Relaxed structures: Im-3m Nb(111) on R-3 MnTiO3(0001)

4 cells of Nb(111) on 3 of MnTiO3(0001), with [1-10] along [10-10]; the film is strained by −5.0% and −5.0% in the plane and +6.6% along its normal. The learned potential PET-MAD placed the film on the substrate, for up to three pairs of terminations. DFT then relaxed up to 6 Å on each side of the interface, with the rest of the substrate held and the rest of the film rigid, and the same atoms of each slab alone.

The interface (Mn24Nb52O72Ti24), relaxed in r2SCAN+rVV10:
172
Lattice="0 8.8559 0 -7.6695 -4.428 0 0 0 44.8" pbc="T T F"
Mn -5.116 -0.001 7.27
Mn -0.003 -0.001 7.27
Mn -2.56 4.427 7.27
O -6.019 -1.655 7.548
O -3.23 0.045 7.546
O -6.096 1.609 7.546
O -0.983 1.609 7.546
O -3.463 2.773 7.548
O -5.787 4.473 7.546
O -0.673 4.473 7.546
O -3.54 6.037 7.546
O -0.906 7.2 7.548
Ti -2.56 -1.476 8.346
Ti -5.116 2.952 8.346
Ti -0.003 2.952 8.346
Ti -5.116 -2.952 8.864
Ti -2.559 1.476 8.864
Ti -0.003 5.904 8.864
O -6.808 -2.814 9.717
O -4.146 -1.554 9.716
O -6.943 -0.06 9.716
O -1.83 -0.06 9.716
O -4.251 1.614 9.717
O -6.702 2.873 9.716
O -1.589 2.873 9.716
O -4.387 4.368 9.716
O -1.695 6.042 9.717
Mn -5.113 0.001 10.648
Mn 0 0.001 10.648
Mn -2.557 4.429 10.648
Mn -2.557 -1.475 11.219
Mn -5.113 2.953 11.219
Mn 0 2.953 11.219
O -5.793 -1.405 12.117
O -3.556 0.113 12.117
O -5.99 1.292 12.117
O -0.877 1.292 12.117
O -3.237 3.023 12.117
O -6.112 4.542 12.117
O -0.999 4.541 12.117
O -3.433 5.72 12.117
O -0.68 7.45 12.117
Ti -5.113 -2.952 12.95
Ti -2.557 1.476 12.95
Ti 0 5.904 12.95
Ti -5.113 0 13.499
Ti 0 0 13.499
Ti -2.557 4.428 13.499
O -6.67 -3.066 14.331
O -4.433 -1.547 14.331
O -6.792 0.184 14.331
O -1.679 0.184 14.331
O -4.114 1.362 14.331
O -6.989 2.881 14.331
O -1.876 2.882 14.331
O -4.236 4.612 14.331
O -1.557 5.79 14.331
Mn -2.557 -1.476 15.231
Mn -5.113 2.952 15.231
Mn 0 2.952 15.231
Mn -5.113 -2.952 15.932
Mn -2.557 1.476 15.932
Mn 0 5.904 15.932
O -6.112 -1.363 16.832
O -3.433 -0.184 16.832
O -5.793 1.546 16.832
O -0.68 1.547 16.832
O -3.556 3.066 16.832
O -5.99 4.244 16.832
O -0.877 4.244 16.832
O -3.237 5.974 16.832
O -0.999 7.493 16.832
Ti -5.113 0 17.665
Ti 0 0 17.665
Ti -2.557 4.428 17.665
Ti -2.557 -1.476 18.214
Ti -5.113 2.952 18.214
Ti 0 2.952 18.214
O -6.989 -3.023 19.046
O -4.236 -1.292 19.046
O -6.67 -0.114 19.046
O -1.557 -0.114 19.046
O -4.433 1.405 19.046
O -6.792 3.136 19.046
O -1.679 3.136 19.046
O -4.114 4.314 19.046
O -1.876 5.834 19.046
Mn -2.544 1.491 19.92
Mn -5.102 5.899 19.926
Mn -0.001 5.907 19.967
Mn -5.136 -0.039 20.617
Mn -2.509 4.421 20.648
Mn -7.625 4.444 20.678
O -3.216 0.124 21.43
O -5.978 -1.713 21.48
O -6.077 1.576 21.492
O -3.45 6.002 21.531
O -0.956 1.598 21.596
O -3.393 2.802 21.56
O -5.721 4.454 21.606
O -0.68 4.511 21.599
O -0.825 7.198 21.639
Ti -2.561 -1.321 22.276
Ti -7.56 -1.466 22.442
Ti -5.113 2.814 22.38
Ti -2.47 1.646 22.916
Ti -4.971 5.76 22.862
Ti -0.082 5.843 23
O -4.075 -1.48 23.474
O -6.825 -0.078 23.604
O -1.841 -0.009 23.737
O -4.238 1.692 23.722
O -6.612 2.835 23.75
O -6.657 -2.805 23.785
O -1.518 2.922 23.79
O -4.198 4.58 24.08
O -1.51 5.934 24.206
Mn -5.031 -0.028 24.366
Mn -7.537 4.402 24.68
Mn -3.41 6.454 25.079
Nb -2.144 4.119 25.468
Nb -5.822 2.185 25.643
Nb -6.148 -2.276 25.808
Nb -2.302 -0.051 25.835
Nb -0.874 6.467 26.468
Nb -4.682 4.333 26.568
Nb -0.882 2.019 26.791
Nb -4.686 -0.193 26.953
Nb -7.279 -0.109 27.613
Nb -7.237 4.227 27.606
Nb -3.416 2.129 27.683
Nb -3.369 6.43 27.759
Nb -5.965 2.102 28.679
Nb -2.11 4.29 28.685
Nb -5.978 -2.399 28.766
Nb -2.1 -0.176 28.776
Nb -0.826 2.083 29.743
Nb -4.653 4.285 29.728
Nb -0.797 6.497 29.693
Nb -4.668 -0.136 29.772
Nb -7.22 -0.122 30.772
Nb -3.377 2.096 30.793
Nb -7.204 4.287 30.783
Nb -3.36 6.489 30.789
Nb -5.915 -2.322 31.796
Nb -2.08 -0.108 31.796
Nb -5.915 2.106 31.796
Nb -2.08 4.32 31.796
Nb -4.637 -0.108 32.805
Nb -0.802 2.106 32.805
Nb -4.637 4.32 32.805
Nb -0.802 6.534 32.805
Nb -7.194 -0.108 33.829
Nb -3.36 2.106 33.829
Nb -7.194 4.32 33.829
Nb -3.36 6.534 33.829
Nb -5.916 -2.321 34.797
Nb -2.081 -0.107 34.797
Nb -5.916 2.107 34.797
Nb -2.081 4.321 34.797
Nb -4.635 -0.11 35.951
Nb -0.8 2.104 35.951
Nb -4.635 4.318 35.951
Nb -0.8 6.532 35.951
Nb -7.193 -0.112 36.827
Nb -3.358 2.102 36.827
Nb -7.193 4.316 36.827
Nb -3.358 6.53 36.827
Nb -5.927 -2.322 37.642
Nb -2.092 -0.108 37.642
Nb -5.927 2.106 37.642
Nb -2.092 4.32 37.642

The strained slab of Im-3m Nb(111) alone (Nb52), relaxed in r2SCAN+rVV10:
52
Lattice="0 8.8559 0 -7.6695 -4.428 0 0 0 25.6" pbc="T T F"
Nb -5.897 -2.406 6.888
Nb -2.062 -0.192 6.888
Nb -5.897 2.022 6.888
Nb -2.062 4.236 6.888
Nb -4.608 -0.173 7.748
Nb -0.773 2.041 7.748
Nb -4.608 4.255 7.748
Nb -0.773 6.469 7.748
Nb -7.174 -0.19 8.635
Nb -3.339 2.025 8.635
Nb -7.174 4.239 8.635
Nb -3.339 6.452 8.635
Nb -5.89 -2.393 9.743
Nb -2.055 -0.179 9.743
Nb -5.89 2.035 9.743
Nb -2.055 4.249 9.743
Nb -4.607 -0.171 10.711
Nb -0.773 2.043 10.711
Nb -4.607 4.257 10.711
Nb -0.773 6.471 10.711
Nb -7.168 -0.178 11.777
Nb -3.333 2.036 11.777
Nb -7.168 4.25 11.777
Nb -3.333 6.464 11.777
Nb -5.863 -2.347 12.801
Nb -2.028 -0.133 12.801
Nb -5.863 2.082 12.801
Nb -2.028 4.295 12.801
Nb -4.585 -0.133 13.81
Nb -0.75 2.081 13.81
Nb -4.585 4.295 13.81
Nb -0.75 6.509 13.81
Nb -7.143 -0.133 14.834
Nb -3.308 2.081 14.834
Nb -7.143 4.295 14.834
Nb -3.308 6.509 14.834
Nb -5.864 -2.345 15.801
Nb -2.029 -0.131 15.801
Nb -5.864 2.083 15.801
Nb -2.029 4.296 15.801
Nb -4.583 -0.134 16.955
Nb -0.749 2.08 16.955
Nb -4.583 4.294 16.955
Nb -0.749 6.508 16.955
Nb -7.141 -0.137 17.831
Nb -3.306 2.077 17.831
Nb -7.141 4.291 17.831
Nb -3.306 6.505 17.831
Nb -5.875 -2.347 18.647
Nb -2.04 -0.133 18.647
Nb -5.875 2.081 18.647
Nb -2.04 4.295 18.647
